Relaxed structures: Ge0.9375Sn0.0625/In0.125Ga0.875As on GaAs(110)

Each layer is strained to the substrate's lattice, and an alloy is one quasirandom cell.

A superlattice of the two layers (As32Ga28Ge60In4Sn4), relaxed in r2SCAN:
128
Lattice="7.9917 0 0 0 11.302 0 0 0 32.4673" pbc="T T T"
Ge 1.997 4.348 1.046
Ge 5.998 4.268 0.973
Ge 4.008 5.699 1.044
Ge 7.984 5.708 0.998
Ge 1.994 9.9 0.984
Ge 6.002 9.87 0.971
Ge 4.012 11.281 1.043
Ge 7.979 11.298 1.088
Ge 0.021 1.536 3.015
Ge 3.98 1.53 2.96
Ge 5.986 2.917 3.017
Ge 2.011 2.956 3.025
Ge 0.015 7.136 2.975
Ge 3.991 7.135 3.026
Ge 5.997 8.494 2.965
Ge 2.006 8.575 3.045
Ge 0.004 5.659 4.925
Ge 3.914 0.225 5.019
Ge 5.978 4.294 5.045
Ge 2.025 10.02 5.047
Sn 5.981 10.013 5.049
Ge 0.094 0.186 5.054
Ge 2.02 4.295 5.07
Ge 3.998 5.744 5.056
Ge 0.021 1.532 7.093
Ge 3.982 1.535 7.094
Ge 5.998 2.93 7.095
Ge 2 2.955 7.129
Sn 0.015 7.127 7.062
Ge 3.976 7.139 7.095
Ge 2.083 8.661 7.086
Ge 5.903 8.584 7.186
Ge 0.005 0.101 9.092
Ge 3.996 0.123 9.124
Ge 5.979 4.312 9.139
Ge 3.98 5.741 9.112
Ge 2.015 10.004 9.133
Ge 5.982 10.002 9.148
Ge 2.015 4.312 9.152
Ge 0.016 5.667 9.188
Ge 0.018 1.518 11.097
Ge 3.983 1.519 11.128
Ge 2.014 2.924 11.144
Ge 0.018 7.134 11.124
Ge 3.986 7.153 11.111
Ge 6 8.515 11.084
Ge 5.981 2.902 11.15
Ge 2.002 8.589 11.154
Ge 0.088 0.182 13.134
Ge 2.022 4.341 13.149
Ge 7.988 5.699 13.094
Ge 3.999 5.777 13.139
Ge 3.92 0.207 13.17
Ge 5.969 4.331 13.15
Ge 2.022 10.015 13.181
Sn 5.984 9.991 13.215
Ge 0.022 1.563 15.128
Ge 2.018 2.938 15.173
Ge 5.973 2.898 15.159
Ge 3.965 7.036 15.244
Ge 2.088 8.566 15.177
Ge 3.974 1.477 15.259
Sn 0.018 7.041 15.304
Ge 5.889 8.481 15.311
In 0.002 0.014 17.184
Ga 3.985 0.023 17.249
Ga 3.979 5.61 17.237
As 2.014 4.143 17.308
As 5.97 4.153 17.297
As 2.095 9.795 17.293
As 5.89 9.815 17.334
Ga 0.007 5.523 17.371
As 3.994 1.299 19.348
Ga 2.015 2.72 19.301
Ga 5.965 2.739 19.326
As 4.002 6.959 19.291
As 7.977 6.983 19.33
Ga 2.011 8.363 19.301
Ga 5.973 8.372 19.301
As 7.982 1.375 19.396
As 1.999 4.256 21.188
As 5.975 4.171 21.319
Ga 4.006 5.598 21.306
Ga 7.967 5.602 21.339
As 5.99 9.746 21.316
As 1.99 9.778 21.32
Ga 4.008 11.165 21.333
Ga 7.968 11.178 21.315
As 7.898 1.307 23.267
In 2.016 2.768 23.301
Ga 5.969 2.753 23.326
As 3.99 6.934 23.348
Ga 5.977 8.35 23.338
Ga 2.008 8.36 23.335
As 4.081 1.224 23.359
As 7.991 6.96 23.377
As 5.992 4.132 25.371
Ga 4.008 5.573 25.402
Ga 7.975 5.575 25.402
As 2.083 9.708 25.375
As 5.907 9.687 25.378
Ga 4.009 11.183 25.401
In 7.979 11.209 25.432
As 1.995 4.207 25.451
As 3.998 1.319 27.405
Ga 2.02 2.77 27.416
Ga 5.976 2.768 27.419
As 4.01 6.949 27.433
As 7.98 6.981 27.403
Ga 2.015 8.357 27.409
Ga 5.979 8.355 27.395
As 0.003 1.409 27.548
As 2.008 4.227 29.349
As 5.985 4.147 29.441
Ga 7.976 5.574 29.403
As 2 9.786 29.406
As 5.995 9.765 29.373
Ga 4.012 11.178 29.398
Ga 4.013 5.582 29.452
Ga 7.979 11.179 29.454
As 4.088 1.261 31.422
As 0 7.022 31.396
As 4 7.035 31.443
Ga 6 8.463 31.449
As 7.903 1.261 31.469
In 2 2.78 31.49
Ga 5.995 2.782 31.49
Ga 1.995 8.457 31.475
